Relaxed structures: AuSiAs

In AuSiAs, every Si atom was replaced by Ge, Sn or Pb. Each began in the structure of AuSiAs, and the atoms and the lattice relaxed within its symmetry.

AuSiAs (R3m), relaxed in MS2 (VASP):
{"group": "R3m", "cell": {"a": 3.62, "c": 17.633}, "sites": [["As", "3a", 0, 0, 0.1401], ["Au", "3a", 0, 0, 0.0008], ["Si", "3a", 0, 0, 0.8688]]}

AuGeAs (R3m), relaxed in MS2 (VASP):
{"group": "R3m", "cell": {"a": 3.715, "c": 17.859}, "sites": [["As", "3a", 0, 0, 0.8616], ["Au", "3a", 0, 0, 0.9976], ["Ge", "3a", 0, 0, 0.1311]]}

AuSnAs (R3m), relaxed in MS2 (VASP):
{"group": "R3m", "cell": {"a": 4.004, "c": 18.67}, "sites": [["As", "3a", 0, 0, 0.8647], ["Au", "3a", 0, 0, 0.9942], ["Sn", "3a", 0, 0, 0.1314]]}

AuPbAs (R3m), relaxed in PBEsol (our DFT code):
{"group": "R3m", "cell": {"a": 4.165, "c": 18.946}, "sites": [["As", "3a", 0, 0, 0.1342], ["Au", "3a", 0, 0, 0.0078], ["Pb", "3a", 0, 0, 0.8677]]}

AuPbAs (R3m), relaxed in MS2 (VASP):
{"group": "R3m", "cell": {"a": 4.156, "c": 18.955}, "sites": [["As", "3a", 0, 0, 0.8661], ["Au", "3a", 0, 0, 0.9921], ["Pb", "3a", 0, 0, 0.1321]]}

AuGeAs (R3m), held on the lattice of AuSiAs, relaxed in MS2 (VASP):
{"group": "R3m", "cell": {"a": 3.62, "c": 17.631}, "sites": [["As", "3a", 0, 0, 0.862], ["Au", "3a", 0, 0, 0.9975], ["Ge", "3a", 0, 0, 0.1308]]}
